Relaxed structures from a DFT study of Y on Al's site near the interface of amorphous Al2O3 on amorphous In3GaZn2O8

They can include metastable forms and reference structures, such as a clean host or a free molecule. Learned potentials proposed many of the starting structures, and made any amorphous part.

A periodic cell (Al51Ga10In30O158YZn20), relaxed in r2SCAN:
270
Lattice="11 0 0 0 11 0 0 0 26.1985" pbc="T T T"
O 0.331 10.049 0.22
O 7.531 9.454 0.256
In 8.24 3.498 0.403
In 2.548 3.711 0.647
O 5.538 7.145 0.651
Zn 6.934 0.224 0.804
Zn 3.62 0.302 0.771
O 9.22 5.161 1.023
Ga 5.725 5.249 1.053
In 3.456 7.419 1.105
In 9.389 9.089 1.086
O 5.97 3.17 1.163
O 1.302 7.708 1.175
O 3.847 5.185 1.419
In 0.086 6 1.439
Zn 0.047 2.391 1.634
O 9.18 2.215 1.713
O 3.274 9.643 1.738
O 3.298 2.005 1.911
Zn 1.339 9.7 1.954
O 1.04 3.941 2.287
O 5.847 0.084 2.426
O 9.432 7.47 2.414
O 0.862 0.756 2.566
O 8.848 10.505 2.571
Zn 8.45 5.706 2.724
In 5.328 2.094 2.8
O 6.517 5.596 2.768
O 3.938 7.224 3.162
Zn 4.125 5.16 3.416
Ga 10.321 0.068 3.513
Ga 2.342 1.504 3.458
Zn 8.872 2.712 3.531
O 0.556 6.472 3.623
O 0.229 9.407 3.615
In 4.295 9.425 3.555
O 7.165 1.944 3.929
O 9.441 4.485 4.024
Ga 10.183 7.705 4.121
In 7.267 10.668 4.136
O 4.704 3.499 4.224
O 6.157 8.891 4.211
O 3.563 0.346 4.263
In 0.645 4.395 4.335
Zn 2.306 7.084 4.268
O 10.055 1.49 4.603
In 6.41 6.854 4.576
O 2.646 5.258 4.824
O 1.784 2.538 4.875
O 8.533 7.1 5.014
O 2.956 8.678 5.187
Zn 1.186 9.444 5.327
O 8.864 10.132 5.548
In 6.344 2.835 5.631
O 6.855 4.949 5.688
O 10.857 8.062 5.892
Zn 4.308 0.466 6.037
O 6.349 0.46 5.966
In 3.196 3.834 6.138
In 8.958 4.982 6.066
O 0.105 4.779 6.342
O 5.135 6.871 6.256
In 9.175 1.007 6.463
Zn 1.224 1.51 6.486
O 4.552 2.332 6.624
O 8.179 2.915 6.744
In 8.886 8.392 6.845
O 1.325 10.589 6.809
Zn 0.398 6.527 7.076
In 3.851 8.21 7.086
Zn 5.858 5.438 7.316
O 10.694 1.728 7.587
O 9.37 6.417 7.639
O 4.303 10.266 7.604
O 2.147 2.812 7.674
O 1.784 7.717 7.874
O 7.123 8.716 7.927
In 6.412 10.733 7.984
O 4.192 4.666 8.101
Ga 0.943 9.429 8.155
O 8.333 0.506 8.35
In 4.007 2.527 8.701
O 10.179 9.167 8.735
In 7.78 2.754 8.839
O 5.947 1.659 8.928
O 6.86 4.794 8.899
In 0.435 3.026 8.988
O 4.312 7.974 9.169
Zn 8.67 5.581 9.256
O 9.524 3.835 9.57
In 6.485 8.062 9.798
O 1.753 9.681 9.795
In 3.876 10.081 9.82
Zn 2.381 7.516 9.894
O 3.221 1.081 9.985
In 9.324 0.067 10.091
In 4.855 5.17 10.068
O 6.016 10.081 10.24
O 1.86 3.713 10.35
O 8.544 7.252 10.305
Ga 10.215 8.075 10.31
O 10.829 1.438 10.434
O 0.595 6.926 10.595
Zn 1.446 0.429 10.661
O 7.997 1.669 10.823
O 4.675 3.209 10.759
Zn 6.017 1.672 10.942
O 3.291 6.261 11.149
O 6.06 6.494 11.123
Ga 2.997 2.697 11.53
O 9.935 9.563 11.469
In 9.431 2.923 11.677
In 1.486 5.299 11.803
O 3.63 9.394 11.894
Zn 7.968 6.461 12.031
O 8.019 4.526 12.158
O 2.088 1.26 12.308
Zn 5.461 10.064 12.285
O 10.846 4.161 12.432
O 5.297 0.963 12.58
In 4.62 7.001 12.703
O 2.894 4.003 12.83
O 6.133 8.426 12.892
O 10.031 1.501 13.311
Ga 9.96 9.018 13.272
O 8.726 7.654 13.363
Ga 0.851 1.447 13.613
In 2.512 9.482 13.624
O 0.645 8.41 13.682
Y 7.374 4.283 14.117
O 5.386 5.336 14.082
O 1.073 5.661 14.139
O 3.251 7.542 14.129
Ga 6.01 1.155 14.216
Al 0.016 4.283 14.162
O 7.523 2.152 14.312
Zn 3.52 4.632 14.445
O 1.303 10.958 14.572
O 0.955 2.909 14.716
In 7.183 8.464 14.657
O 9.397 9.965 14.801
Al 0.812 7.172 14.946
O 6.377 10.466 14.878
O 9.522 4.575 15.051
In 9.149 1.098 15.211
O 7.434 6.137 15.398
O 10.211 7.383 15.809
O 3.036 9.464 15.768
O 5.248 1.535 15.942
Al 5.658 5.919 15.912
Al 9.076 6.052 15.988
Al 3.537 7.716 15.994
O 5.515 7.752 15.958
O 3.874 5.879 16.089
O 3.002 3.6 16.249
Al 9.725 9.049 16.339
Al 1.787 10.592 16.278
O 1.79 7.007 16.378
Al 6.19 0.073 16.547
Al 1.214 2.697 16.47
O 10.376 2.123 16.67
O 8.024 8.611 16.688
O 2.093 1.227 16.85
Al 4.583 2.948 16.837
O 5.869 4.242 16.765
Al 2.292 5.285 16.78
O 7.894 0.479 16.862
O 0.24 9.833 16.969
O 0.641 4.341 17.066
Al 9.772 3.639 17.415
O 8.937 5.249 17.548
Al 6.463 8.22 17.524
O 5.438 9.842 17.506
O 8.006 3.017 17.804
O 3.762 7.835 17.942
Al 7.22 4.655 17.991
O 6.59 6.422 18.016
O 2.524 10.382 18.279
Al 7.922 1.375 18.377
O 4.263 2.237 18.413
Al 3.999 9.471 18.423
O 2.487 5.339 18.53
Al 2.637 1.28 18.645
Al 0.768 9.683 18.709
O 1.414 2.581 18.861
Al 2.632 7.012 19.003
O 6.434 0.699 19.089
Al 1.059 4.403 19.15
O 10.202 3.54 19.204
O 1.278 8.085 19.24
O 6.759 8.568 19.283
O 10.066 9.122 19.269
O 9.265 1.014 19.442
O 10.997 5.812 19.484
Al 10.869 1.89 19.601
O 0.587 0.178 19.689
Al 7.166 6.85 19.724
O 7.448 4.798 19.83
Al 5.1 1.658 19.933
Al 9.378 5.087 19.968
Al 10.598 7.497 19.952
O 8.873 6.852 20.11
O 4.479 9.434 20.189
O 3.397 0.984 20.317
Al 6.352 10.042 20.278
Al 9.496 10.44 20.268
O 3.384 6.838 20.587
O 1.793 4.352 20.943
O 5.891 6.453 20.924
O 5.915 2.908 20.972
O 7.95 10.256 21.041
O 0.404 1.942 21.338
Al 6.122 4.7 21.315
Al 4.779 7.836 21.322
O 5.575 0.45 21.354
Al 3.775 10.613 21.458
Al 0.861 0.217 21.557
O 9.805 4.656 21.643
O 2.072 9.927 21.599
Al 2.91 5.542 21.674
O 0.109 7.484 21.664
O 10.327 10.42 21.825
O 6.117 8.861 21.996
Al 1.35 3.13 22.131
O 4.326 4.607 22.22
Al 6.491 1.742 22.297
Al 1.674 8.197 22.415
Al 0.072 5.785 22.537
O 3.572 8.277 22.627
Al 7.54 9.607 22.63
O 8.155 2.306 22.705
O 7.155 4.87 22.839
O 1.838 6.333 22.833
O 2.746 2.422 23.013
Al 8.799 4.111 22.999
O 3.983 10.961 23.28
O 0.61 4.073 23.369
O 0.982 0.463 23.485
Al 4.119 3.422 23.52
O 8.905 8.878 23.502
Al 10.366 9.963 23.496
O 7.022 0.098 23.576
O 5.571 2.419 23.689
O 9.766 5.879 23.784
Al 2.636 0.869 23.901
O 0.71 8.831 23.891
O 4.942 6.412 24.14
Al 4.088 7.888 24.239
Al 8.494 1.471 24.262
Al 6.496 5.744 24.25
Al 5.398 10.782 24.342
Al 9.176 7.357 24.444
O 9.788 0.302 24.616
O 9.316 3.354 24.625
O 5.328 9.086 24.841
O 7.493 7.085 24.881
Al 0.04 3.841 24.991
O 3.974 3.371 25.305
Al 0.514 0.593 25.369
O 2.763 8.024 25.372
O 2.338 0.592 25.576
Al 5.658 2.578 25.595
O 6.551 4.576 25.583
Al 0.975 8.391 25.643
O 7.43 1.771 25.665
O 5.168 0.749 25.822
O 10.216 7.757 25.806
Al 6.493 8.197 25.847
O 0.455 2.32 25.878
O 0.991 4.943 25.994

A periodic cell (Al51Ga10In30O158YZn20), relaxed in HSE06:
270
Lattice="11 0 0 0 11 0 0 0 26.1985" pbc="T T T"
O 7.533 9.465 0.247
O 0.32 10.053 0.208
In 8.243 3.523 0.392
O 5.53 7.178 0.624
In 2.57 3.741 0.659
Zn 6.933 0.228 0.806
Zn 3.6 0.325 0.769
O 9.234 5.165 1.034
Ga 5.734 5.293 1.049
O 5.981 3.192 1.146
In 3.458 7.452 1.096
O 1.305 7.704 1.145
In 9.38 9.087 1.072
O 3.86 5.213 1.413
In 0.092 6.003 1.419
Zn 0.052 2.403 1.616
O 9.181 2.252 1.703
O 3.265 9.661 1.745
O 3.297 2.024 1.915
Zn 1.327 9.704 1.948
O 1.046 3.958 2.279
O 5.855 0.123 2.429
O 9.451 7.486 2.396
O 0.859 0.775 2.568
O 8.851 10.499 2.565
Zn 8.458 5.723 2.73
In 5.349 2.123 2.778
O 6.518 5.654 2.759
O 3.912 7.248 3.148
Zn 4.116 5.162 3.413
Ga 10.317 0.072 3.502
Ga 2.343 1.518 3.463
Zn 8.873 2.705 3.532
O 0.557 6.481 3.609
O 0.24 9.424 3.626
In 4.255 9.426 3.574
O 7.158 1.96 3.938
O 9.437 4.486 4.026
Ga 10.192 7.72 4.101
In 7.25 10.687 4.137
O 4.717 3.498 4.196
O 6.127 8.919 4.197
O 3.524 0.331 4.277
In 0.639 4.415 4.32
Zn 2.306 7.08 4.28
O 10.036 1.473 4.606
In 6.409 6.889 4.579
O 2.651 5.25 4.826
O 1.774 2.557 4.873
O 8.523 7.12 4.981
O 2.933 8.675 5.212
Zn 1.171 9.454 5.372
In 6.324 2.864 5.617
O 8.828 10.154 5.553
O 6.847 4.977 5.678
O 10.819 8.079 5.881
Zn 4.327 0.489 6.029
O 6.356 0.487 5.976
In 8.947 4.976 6.056
In 3.152 3.849 6.175
O 0.091 4.823 6.306
O 5.142 6.916 6.26
In 9.138 1.027 6.463
Zn 1.189 1.542 6.491
O 4.535 2.365 6.611
O 8.134 2.934 6.747
In 8.856 8.395 6.8
O 1.238 10.617 6.851
Zn 0.351 6.559 7.065
In 3.868 8.252 7.1
Zn 5.844 5.452 7.305
O 10.638 1.861 7.521
O 9.33 6.421 7.626
O 4.311 10.279 7.584
O 2.131 2.818 7.707
O 1.752 7.754 7.861
O 7.139 8.731 7.905
In 6.415 10.749 7.99
O 4.166 4.678 8.074
Ga 0.932 9.471 8.218
O 8.335 0.529 8.363
In 3.998 2.505 8.691
In 7.763 2.761 8.845
O 10.171 9.193 8.793
O 5.942 1.689 8.94
O 6.825 4.794 8.895
In 0.395 3.016 9.009
Zn 8.629 5.578 9.248
O 4.319 8.024 9.185
O 9.489 3.828 9.598
Zn 2.252 7.501 9.804
In 6.499 8.112 9.78
O 1.788 9.656 9.849
O 3.219 1.033 9.924
In 3.931 10.088 9.868
In 4.791 5.174 10.035
In 9.277 0.059 10.127
O 6.05 10.124 10.164
O 8.474 7.244 10.322
Ga 10.132 8.082 10.329
O 10.819 1.386 10.4
O 1.739 3.769 10.387
O 0.489 6.925 10.625
Zn 1.484 0.469 10.663
O 4.576 3.23 10.713
O 7.986 1.664 10.838
Zn 5.972 1.615 10.944
O 3.17 6.297 11.029
O 5.958 6.517 11.071
O 9.829 9.524 11.524
Ga 2.932 2.841 11.556
In 9.406 2.9 11.691
In 1.36 5.354 11.853
Zn 7.87 6.47 12.048
O 3.714 9.468 12
O 7.997 4.543 12.185
O 2.099 1.36 12.299
In 4.433 7.421 12.3
O 10.799 4.074 12.521
O 5.3 1.065 12.643
O 2.845 4.171 12.816
O 6.207 8.405 12.789
Zn 5.558 10.202 12.782
O 10.086 1.463 13.341
Ga 9.915 8.951 13.308
O 8.702 7.556 13.482
Ga 0.892 1.47 13.645
In 2.48 9.447 13.676
O 0.624 8.401 13.759
O 3.396 7.532 14.039
O 0.914 5.703 14.058
Ga 5.793 1.809 14.223
Al 0.006 4.246 14.245
Y 7.498 4.172 14.166
O 5.415 3.631 14.258
O 7.619 2.058 14.37
Zn 3.664 4.352 14.461
O 1.391 10.972 14.583
In 7.108 8.396 14.656
O 6.308 10.356 14.729
O 1.015 2.914 14.78
O 9.425 9.91 14.836
Al 0.756 7.123 14.989
In 9.176 1.018 15.217
O 9.553 4.521 15.251
O 7.286 5.93 15.482
O 3.059 9.383 15.755
O 4.04 5.776 15.94
O 10.217 7.299 15.906
Al 3.626 7.641 15.891
O 5.23 1.483 16.002
O 5.567 7.72 16.041
Al 8.974 6.048 16.088
Al 6.179 0.008 16.338
O 3.022 3.542 16.334
O 1.913 6.902 16.268
Al 9.759 8.994 16.347
Al 1.838 10.54 16.293
Al 5.734 5.918 16.491
Al 1.238 2.655 16.558
O 10.4 2.081 16.679
O 8.08 8.468 16.679
O 7.859 0.368 16.829
Al 2.387 5.221 16.751
O 2.081 1.158 16.898
Al 4.574 2.864 16.952
O 0.284 9.762 16.956
O 0.671 4.34 17.073
O 5.771 4.195 17.199
Al 9.79 3.631 17.344
O 5.505 9.854 17.482
O 8.888 5.213 17.644
Al 6.532 8.295 17.56
O 8.047 2.917 17.792
O 3.823 7.766 17.916
O 6.579 6.43 18.052
Al 7.263 4.476 18.154
O 2.582 10.285 18.244
Al 7.921 1.264 18.344
Al 4.066 9.416 18.38
O 4.213 2.09 18.478
O 2.541 5.327 18.499
Al 2.561 1.167 18.722
Al 0.82 9.654 18.694
O 1.427 2.594 18.806
Al 2.676 6.99 18.994
Al 1.084 4.397 19.096
O 6.475 0.668 19.186
O 10.204 3.524 19.167
O 1.304 8.04 19.199
O 6.818 8.573 19.307
O 10.127 9.126 19.282
O 9.32 0.928 19.377
Al 10.879 1.884 19.539
O 0.032 5.794 19.467
O 0.763 0.233 19.58
Al 7.192 6.843 19.753
O 7.471 4.764 19.907
Al 9.421 5.07 19.938
Al 10.638 7.476 19.932
Al 5.073 1.596 19.981
O 8.906 6.837 20.064
O 4.51 9.403 20.168
Al 6.359 10.048 20.306
Al 9.461 10.396 20.269
O 3.347 0.926 20.404
O 3.409 6.819 20.584
O 1.814 4.343 20.921
O 5.91 6.435 20.927
O 5.886 2.883 20.995
O 7.953 10.262 21.082
O 0.425 1.933 21.281
Al 4.801 7.816 21.324
O 5.552 0.417 21.397
Al 6.113 4.676 21.351
Al 0.925 0.219 21.473
Al 3.773 10.534 21.487
O 9.817 4.658 21.625
O 0.123 7.466 21.643
O 2.062 9.866 21.567
Al 2.916 5.528 21.668
O 10.386 10.431 21.748
O 6.134 8.844 21.994
Al 1.345 3.126 22.101
O 4.329 4.604 22.239
Al 6.487 1.725 22.314
Al 1.674 8.183 22.403
Al 0.077 5.78 22.519
O 3.587 8.294 22.607
O 8.145 2.32 22.704
Al 7.531 9.616 22.662
O 1.847 6.328 22.818
O 7.156 4.873 22.855
O 2.728 2.433 23.024
Al 8.806 4.133 22.987
O 0.602 4.068 23.343
O 3.957 10.945 23.296
O 0.982 0.44 23.443
Al 10.414 10.01 23.437
Al 4.113 3.412 23.529
O 8.942 8.918 23.473
O 7.008 0.11 23.58
O 5.558 2.402 23.702
O 9.763 5.902 23.75
Al 2.617 0.871 23.886
O 0.711 8.828 23.87
O 4.965 6.455 24.112
Al 4.097 7.919 24.229
Al 8.511 1.513 24.261
Al 6.51 5.776 24.251
Al 5.385 10.815 24.343
Al 9.199 7.393 24.409
O 9.798 0.327 24.571
O 9.321 3.372 24.613
O 7.508 7.131 24.844
O 5.334 9.116 24.828
Al 0.055 3.825 24.974
O 3.981 3.384 25.311
Al 0.504 0.589 25.357
O 2.77 8.045 25.359
O 2.322 0.595 25.558
Al 5.658 2.578 25.601
O 6.571 4.635 25.601
Al 0.972 8.403 25.626
O 7.434 1.795 25.655
O 5.166 0.761 25.833
O 10.217 7.77 25.788
Al 6.496 8.219 25.823
O 0.435 2.307 25.858
O 0.999 4.918 25.986

A periodic cell (Al51Ga10In30O158YZn20), relaxed in HSE06:
270
Lattice="11 0 0 0 11 0 0 0 26.1985" pbc="T T T"
O 0.325 10.041 0.213
O 7.527 9.446 0.251
In 8.244 3.502 0.397
O 5.526 7.162 0.629
In 2.574 3.719 0.655
Zn 6.922 0.212 0.793
Zn 3.619 0.305 0.766
O 9.237 5.148 1.03
Ga 5.734 5.276 1.044
O 5.989 3.175 1.147
In 3.453 7.431 1.093
O 1.298 7.686 1.147
In 9.373 9.07 1.08
O 3.863 5.191 1.413
In 0.097 5.98 1.432
Zn 0.057 2.389 1.615
O 9.188 2.235 1.708
O 3.27 9.643 1.742
O 3.307 2.006 1.915
Zn 1.333 9.69 1.942
O 1.052 3.94 2.284
O 5.853 0.106 2.425
O 9.446 7.467 2.406
O 0.865 0.761 2.565
O 8.852 10.482 2.574
Zn 8.459 5.703 2.725
In 5.354 2.107 2.778
O 6.519 5.633 2.759
O 3.913 7.228 3.142
Zn 4.129 5.149 3.411
Ga 10.326 0.061 3.492
Ga 2.35 1.498 3.46
Zn 8.879 2.687 3.537
O 0.557 6.462 3.611
O 0.237 9.407 3.615
In 4.268 9.407 3.565
O 7.164 1.936 3.939
O 9.441 4.47 4.023
Ga 10.19 7.702 4.111
In 7.258 10.665 4.14
O 4.72 3.481 4.203
O 6.138 8.896 4.184
O 3.526 0.309 4.279
In 0.646 4.396 4.323
Zn 2.308 7.061 4.27
O 10.043 1.451 4.609
In 6.425 6.871 4.582
O 2.659 5.235 4.826
O 1.781 2.536 4.87
O 8.53 7.106 4.999
O 2.948 8.652 5.201
Zn 1.187 9.438 5.339
In 6.339 2.839 5.62
O 8.82 10.131 5.58
O 6.859 4.948 5.681
O 10.839 8.063 5.882
Zn 4.323 0.466 6.033
O 6.345 0.457 5.971
In 3.171 3.817 6.149
In 8.957 4.969 6.051
O 0.098 4.799 6.307
O 5.162 6.894 6.259
In 9.165 1.002 6.471
Zn 1.203 1.519 6.496
O 4.551 2.344 6.616
O 8.154 2.904 6.744
In 8.876 8.383 6.84
O 1.268 10.593 6.819
Zn 0.381 6.536 7.067
In 3.852 8.202 7.091
Zn 5.857 5.429 7.307
O 10.662 1.806 7.557
O 9.347 6.404 7.617
O 4.319 10.249 7.596
O 2.147 2.809 7.69
O 1.781 7.716 7.87
O 7.139 8.723 7.95
In 6.422 10.73 7.981
O 4.194 4.659 8.101
Ga 0.935 9.418 8.162
O 8.338 0.505 8.367
In 4.018 2.518 8.694
O 10.179 9.148 8.739
In 7.779 2.752 8.836
O 5.954 1.655 8.935
O 6.851 4.782 8.898
In 0.426 3.011 9.011
Zn 8.656 5.576 9.243
O 4.309 7.972 9.163
O 9.514 3.826 9.582
In 6.469 8.058 9.797
O 1.76 9.677 9.787
In 3.876 10.08 9.802
O 3.229 1.067 9.948
Zn 2.368 7.536 9.911
In 9.313 0.08 10.113
In 4.83 5.178 10.058
O 5.999 10.059 10.244
O 8.534 7.239 10.312
Ga 10.193 8.08 10.316
O 10.838 1.413 10.418
O 1.823 3.753 10.356
O 0.581 6.946 10.624
Zn 1.479 0.433 10.668
O 4.646 3.22 10.746
O 8.002 1.683 10.829
Zn 6.006 1.677 10.95
O 6.042 6.489 11.113
O 3.285 6.27 11.154
Ga 2.968 2.768 11.53
O 9.899 9.563 11.475
In 9.419 2.937 11.69
In 1.457 5.334 11.823
O 3.58 9.462 11.893
Zn 7.957 6.463 12.041
O 8.031 4.533 12.22
O 2.085 1.329 12.292
Zn 5.425 10.046 12.28
O 10.85 4.137 12.444
O 5.346 0.951 12.6
In 4.621 6.939 12.727
O 2.898 4.068 12.829
O 6.071 8.405 12.929
O 10.048 1.524 13.333
Ga 9.945 9.027 13.283
O 8.689 7.688 13.376
Ga 0.869 1.469 13.619
In 2.51 9.455 13.636
O 0.63 8.428 13.705
O 5.399 5.31 14.113
O 1.014 5.692 14.099
O 3.254 7.526 14.129
Ga 6.035 1.138 14.238
Al 0.009 4.282 14.172
Y 7.388 4.274 14.164
O 7.535 2.15 14.343
Zn 3.545 4.587 14.474
O 1.349 10.978 14.561
O 0.977 2.929 14.73
In 7.152 8.463 14.667
O 9.415 9.988 14.81
O 6.395 10.461 14.911
Al 0.798 7.175 14.952
O 9.532 4.57 15.094
In 9.163 1.106 15.22
O 7.439 6.119 15.426
O 10.205 7.389 15.821
O 3.022 9.441 15.77
Al 5.666 5.91 15.949
O 5.268 1.528 15.96
Al 9.079 6.057 16.015
Al 3.53 7.698 15.995
O 5.516 7.74 15.971
O 3.883 5.87 16.107
O 3.023 3.592 16.257
Al 9.722 9.059 16.335
Al 1.792 10.591 16.272
O 1.789 6.977 16.367
Al 1.218 2.693 16.484
Al 6.213 0.073 16.579
O 10.386 2.131 16.669
O 8.023 8.611 16.681
O 5.875 4.229 16.792
Al 2.307 5.275 16.797
O 7.918 0.483 16.873
O 2.093 1.222 16.857
Al 4.595 2.933 16.857
O 0.244 9.833 16.965
O 0.659 4.338 17.078
Al 9.787 3.645 17.413
Al 6.468 8.214 17.526
O 5.446 9.833 17.512
O 8.951 5.254 17.575
O 8.025 3.023 17.805
O 3.753 7.829 17.942
Al 7.232 4.652 18.001
O 6.592 6.414 18.013
O 2.53 10.378 18.275
Al 7.937 1.383 18.381
O 4.26 2.227 18.424
Al 3.999 9.462 18.415
O 2.492 5.337 18.543
Al 2.636 1.27 18.652
Al 0.773 9.683 18.702
O 1.421 2.579 18.861
Al 2.629 7.011 19.009
O 6.44 0.707 19.071
O 10.217 3.542 19.203
Al 1.061 4.401 19.153
O 1.279 8.084 19.236
O 6.756 8.553 19.283
O 10.076 9.125 19.266
O 9.279 1.018 19.443
O 0.007 5.813 19.488
Al 10.88 1.891 19.601
O 0.599 0.18 19.681
Al 7.168 6.838 19.723
O 7.45 4.799 19.834
Al 5.105 1.649 19.935
Al 10.602 7.498 19.947
Al 9.386 5.091 19.956
O 8.878 6.852 20.093
O 4.48 9.429 20.181
O 3.401 0.975 20.319
Al 6.35 10.028 20.276
Al 9.502 10.443 20.26
O 3.388 6.835 20.588
O 1.798 4.352 20.947
O 5.894 6.447 20.927
O 5.915 2.904 20.976
O 7.953 10.255 21.023
O 5.583 0.447 21.341
O 0.419 1.939 21.333
Al 6.124 4.695 21.322
Al 4.784 7.833 21.316
Al 3.777 10.604 21.45
Al 0.867 0.214 21.548
O 9.805 4.662 21.632
O 2.074 9.923 21.595
Al 2.912 5.542 21.676
O 0.11 7.485 21.658
O 10.331 10.425 21.814
O 6.12 8.867 21.975
Al 1.351 3.132 22.13
O 4.324 4.605 22.23
Al 6.499 1.738 22.298
Al 1.672 8.196 22.408
Al 0.069 5.787 22.522
O 3.573 8.279 22.617
Al 7.539 9.62 22.614
O 8.156 2.321 22.706
O 7.155 4.874 22.843
O 1.834 6.335 22.824
O 2.74 2.429 23.024
Al 8.807 4.135 23
O 3.984 10.97 23.265
O 0.601 4.075 23.36
O 0.984 0.456 23.474
Al 4.122 3.414 23.522
O 8.901 8.889 23.483
Al 10.365 9.967 23.483
O 7.017 0.107 23.553
O 5.57 2.41 23.689
O 9.753 5.888 23.759
Al 2.634 0.866 23.89
O 0.705 8.83 23.881
O 4.95 6.434 24.13
Al 6.496 5.755 24.247
Al 4.088 7.902 24.231
Al 8.515 1.501 24.258
Al 5.399 10.8 24.323
Al 9.174 7.37 24.421
O 9.79 0.307 24.596
O 9.324 3.359 24.623
O 5.329 9.104 24.821
O 7.493 7.1 24.862
Al 0.056 3.816 24.986
O 3.986 3.369 25.306
Al 0.517 0.576 25.355
O 2.764 8.034 25.364
O 2.34 0.576 25.561
Al 5.667 2.573 25.59
O 6.564 4.605 25.592
Al 0.966 8.392 25.632
O 7.437 1.781 25.651
O 5.176 0.748 25.814
O 10.205 7.769 25.786
Al 6.486 8.204 25.822
O 0.451 2.296 25.862
O 1.003 4.907 25.998
